Relaxed structures: Fm-3m Rb2Se(111) on Pbca HfO2(011)

4 cells of Rb2Se(111) on 2 of HfO2(011), with [1-21] along [100]; the film is strained by +2.9% and −0.5% in the plane and −1.1% along its normal. The learned potential PET-MAD placed the film on the substrate, for up to three pairs of terminations. DFT then relaxed up to 6 Å on each side of the interface, with the rest of the substrate held and the rest of the film rigid, and the same atoms of each slab alone.

The interface (64 Hf, 128 O, 32 Rb and 16 Se atoms), relaxed in r2SCAN+rVV10:
240
Lattice="10.074 0 0 0 11.2489 0 0 0 48" pbc="T T F"
O 0.531 0.666 6.63
O 5.568 0.666 6.63
O 2.388 6.559 6.77
O 7.425 6.559 6.77
Hf 1.381 4.963 7.333
Hf 6.418 4.963 7.333
O 2.559 3.293 7.417
O 7.596 3.293 7.417
Hf 4.285 10.659 7.422
Hf 9.322 10.659 7.422
O 0.095 3.296 7.535
O 5.132 3.296 7.535
O 0.124 8.842 7.568
O 5.162 8.842 7.568
O 2.68 9.297 7.709
O 7.717 9.297 7.709
O 4.642 5.66 7.977
O 9.679 5.66 7.977
Hf 3.68 7.471 8.018
Hf 8.717 7.471 8.018
Hf 1.297 1.777 8.117
Hf 6.334 1.777 8.117
O 3.07 0.688 8.342
O 8.107 0.688 8.342
Hf 3.849 3.843 9.01
Hf 8.886 3.843 9.01
O 0.369 11.083 9.11
O 5.406 11.083 9.11
O 2.065 5.073 9.168
O 7.102 5.073 9.168
Hf 1.353 9.248 9.314
Hf 6.39 9.248 9.314
O 2.563 7.576 9.794
O 7.601 7.576 9.794
O 0.026 7.657 9.778
O 5.063 7.657 9.778
O 0.064 2.301 9.873
O 5.101 2.301 9.873
O 2.558 2.433 10.05
O 7.595 2.433 10.05
O 3.097 10.027 10.304
O 8.134 10.027 10.304
Hf 3.752 0.721 10.362
Hf 8.79 0.721 10.362
O 4.475 5.002 10.641
O 9.512 5.002 10.641
Hf 1.214 6.138 10.709
Hf 6.251 6.138 10.709
Hf 3.833 8.391 11.395
Hf 8.87 8.391 11.395
O 0.644 9.457 11.387
O 5.681 9.457 11.387
Hf 1.23 2.569 11.711
Hf 6.267 2.569 11.711
O 1.879 4.489 11.824
O 6.915 4.489 11.824
O 2.506 0.842 12.026
O 7.543 0.842 12.026
O 5.025 0.785 12.134
O 10.062 0.785 12.134
O 2.506 6.882 12.243
O 7.543 6.882 12.243
O 5.025 6.825 12.351
O 10.062 6.825 12.351
O 4.375 3.171 12.57
O 9.412 3.171 12.57
Hf 3.749 5.109 12.649
Hf 8.786 5.109 12.649
O 3.181 9.522 12.95
O 8.218 9.522 12.95
Hf 1.288 10.563 12.973
Hf 6.325 10.563 12.973
Hf 3.749 1.519 13.714
Hf 8.786 1.519 13.714
O 1.856 2.561 13.737
O 6.893 2.561 13.737
Hf 1.288 6.974 14.038
Hf 6.325 6.974 14.038
O 0.662 8.912 14.117
O 5.699 8.912 14.117
O 0.012 5.258 14.336
O 5.049 5.258 14.336
O 2.531 5.201 14.444
O 7.568 5.201 14.444
O 0.012 0.049 14.553
O 5.049 0.049 14.553
O 2.531 11.241 14.662
O 7.568 11.241 14.662
O 3.181 7.588 14.88
O 8.218 7.588 14.88
Hf 3.807 9.525 14.959
Hf 8.844 9.525 14.959
O 4.375 2.689 15.26
O 9.412 2.689 15.26
Hf 1.23 3.731 15.283
Hf 6.267 3.731 15.283
Hf 3.807 5.936 16.024
Hf 8.844 5.936 16.024
O 0.662 6.977 16.047
O 5.699 6.977 16.047
Hf 1.23 0.142 16.348
Hf 6.267 0.142 16.348
O 1.856 2.079 16.427
O 6.893 2.079 16.427
O 2.506 9.674 16.646
O 7.543 9.674 16.646
O 5.025 9.617 16.754
O 10.062 9.617 16.754
O 2.506 4.465 16.863
O 7.543 4.465 16.863
O 5.025 4.408 16.971
O 10.062 4.408 16.971
O 4.375 0.755 17.19
O 9.412 0.755 17.19
Hf 3.749 2.692 17.269
Hf 8.786 2.692 17.269
O 3.181 7.105 17.57
O 8.218 7.105 17.57
Hf 1.288 8.147 17.593
Hf 6.325 8.147 17.593
Hf 3.749 10.352 18.334
Hf 8.786 10.352 18.334
O 1.856 0.144 18.357
O 6.893 0.144 18.357
Hf 1.288 4.558 18.658
Hf 6.325 4.558 18.658
O 0.662 6.495 18.737
O 5.699 6.495 18.737
O 0.012 2.841 18.956
O 5.049 2.841 18.956
O 2.531 2.785 19.064
O 7.568 2.785 19.064
O 0.012 8.881 19.173
O 5.049 8.881 19.173
O 2.541 8.815 19.288
O 7.578 8.819 19.285
O 3.152 5.182 19.502
O 8.192 5.183 19.508
Hf 3.808 7.104 19.591
Hf 8.844 7.106 19.591
O 4.4 0.206 19.908
O 9.429 0.211 19.91
Hf 1.212 1.283 19.888
Hf 6.253 1.285 19.896
Hf 3.808 3.546 20.634
Hf 8.838 3.546 20.638
O 0.58 4.617 20.697
O 5.622 4.629 20.667
Hf 1.262 8.961 20.975
Hf 6.303 8.961 20.975
O 1.931 10.881 21.008
O 6.968 10.884 21.016
O 2.49 7.25 21.278
O 7.532 7.26 21.271
O 2.507 2.045 21.447
O 4.997 7.32 21.379
O 10.036 7.314 21.381
O 5.023 2.003 21.524
O 10.058 2.007 21.525
O 7.539 2.053 21.472
Hf 3.734 0.358 21.969
Hf 8.768 0.354 21.977
O 2.95 4.526 22.198
O 8.013 4.525 22.219
O 4.635 9.773 22.18
O 9.668 9.77 22.163
Hf 1.235 5.782 22.282
Hf 6.275 5.775 22.27
O 1.923 8.953 23.041
O 6.963 8.965 23.041
Hf 3.762 7.906 23.081
Hf 8.802 7.906 23.081
Hf 1.382 2.196 23.161
Hf 6.412 2.209 23.195
O 5.428 3.999 23.351
O 0.368 3.94 23.518
O 2.402 0.386 23.559
O 7.44 0.393 23.577
O 4.965 0.799 23.724
O 10.01 0.789 23.724
O 4.975 6.398 23.709
O 10.004 6.381 23.716
O 7.544 6.384 23.846
O 2.519 6.365 23.858
Hf 0.861 10.27 24.123
Hf 5.877 10.277 24.11
Hf 3.733 4.73 24.158
Hf 8.718 4.737 24.203
O 2.678 3.031 24.472
O 7.608 3.077 24.579
O 4.429 8.95 24.667
O 9.463 8.96 24.658
Rb 6.254 7.156 25.926
Rb 8.727 1.158 26.024
Rb 1.258 7.156 25.975
Rb 3.774 1.238 26.109
Rb 1.297 3.204 26.754
Se 1.302 10.563 26.756
Se 6.285 10.607 26.767
Se 3.935 5.06 26.866
Se 8.91 5.245 26.895
Rb 6.552 3.261 27.557
Rb 3.821 8.674 27.632
Rb 8.739 8.722 27.573
Rb 6.037 0.754 30.079
Rb 1 3.567 30.079
Rb 6.037 6.379 30.079
Rb 1 9.191 30.079
Se 2.693 0.758 31.201
Se 7.73 3.57 31.201
Se 2.693 6.382 31.201
Se 7.73 9.194 31.201
Rb 9.431 0.754 32.325
Rb 4.394 3.567 32.325
Rb 9.431 6.379 32.325
Rb 4.394 9.191 32.325
Rb 2.679 0.754 34.645
Rb 7.716 3.567 34.645
Rb 2.679 6.379 34.645
Rb 7.716 9.191 34.645
Se 9.409 0.758 35.767
Se 4.372 3.57 35.767
Se 9.409 6.382 35.767
Se 4.372 9.194 35.767
Rb 6.073 0.754 36.891
Rb 1.036 3.567 36.891
Rb 6.073 6.379 36.891
Rb 1.036 9.191 36.891
Rb 9.379 0.757 39.197
Rb 4.342 3.569 39.197
Rb 9.379 6.381 39.197
Rb 4.342 9.194 39.197
Se 6.041 0.761 40.375
Se 1.004 3.574 40.375
Se 6.041 6.386 40.375
Se 1.004 9.198 40.375
Rb 2.687 0.759 41.52
Rb 7.724 3.572 41.52
Rb 2.687 6.384 41.52
Rb 7.724 9.196 41.52

The strained slab of Fm-3m Rb2Se(111) alone (32 Rb and 16 Se atoms), relaxed in r2SCAN+rVV10:
48
Lattice="10.074 0 0 0 11.2489 0 0 0 30.24" pbc="T T F"
Rb 9.269 1.03 7.083
Rb 4.235 3.845 7.087
Rb 9.265 6.649 7.084
Rb 4.229 9.468 7.091
Se 5.91 1.037 8.239
Se 0.881 3.834 8.24
Se 5.914 6.662 8.24
Se 0.865 9.456 8.241
Rb 2.572 1.024 9.41
Rb 7.609 3.841 9.411
Rb 2.574 6.648 9.407
Rb 7.608 9.466 9.41
Rb 5.883 1.027 11.716
Rb 0.846 3.839 11.716
Rb 5.883 6.651 11.716
Rb 0.846 9.463 11.716
Se 2.539 1.03 12.838
Se 7.576 3.842 12.838
Se 2.539 6.654 12.838
Se 7.576 9.466 12.838
Rb 9.277 1.027 13.962
Rb 4.24 3.839 13.962
Rb 9.277 6.651 13.962
Rb 4.24 9.463 13.962
Rb 2.525 1.027 16.282
Rb 7.562 3.839 16.282
Rb 2.525 6.651 16.282
Rb 7.562 9.463 16.282
Se 9.255 1.03 17.404
Se 4.218 3.842 17.404
Se 9.255 6.654 17.404
Se 4.218 9.466 17.404
Rb 5.919 1.027 18.529
Rb 0.882 3.839 18.529
Rb 5.919 6.651 18.529
Rb 0.882 9.463 18.529
Rb 9.225 1.029 20.834
Rb 4.188 3.841 20.834
Rb 9.225 6.654 20.834
Rb 4.188 9.466 20.834
Se 5.887 1.034 22.012
Se 0.85 3.846 22.012
Se 5.887 6.658 22.012
Se 0.85 9.47 22.012
Rb 2.533 1.032 23.157
Rb 7.57 3.844 23.157
Rb 2.533 6.656 23.157
Rb 7.57 9.468 23.157
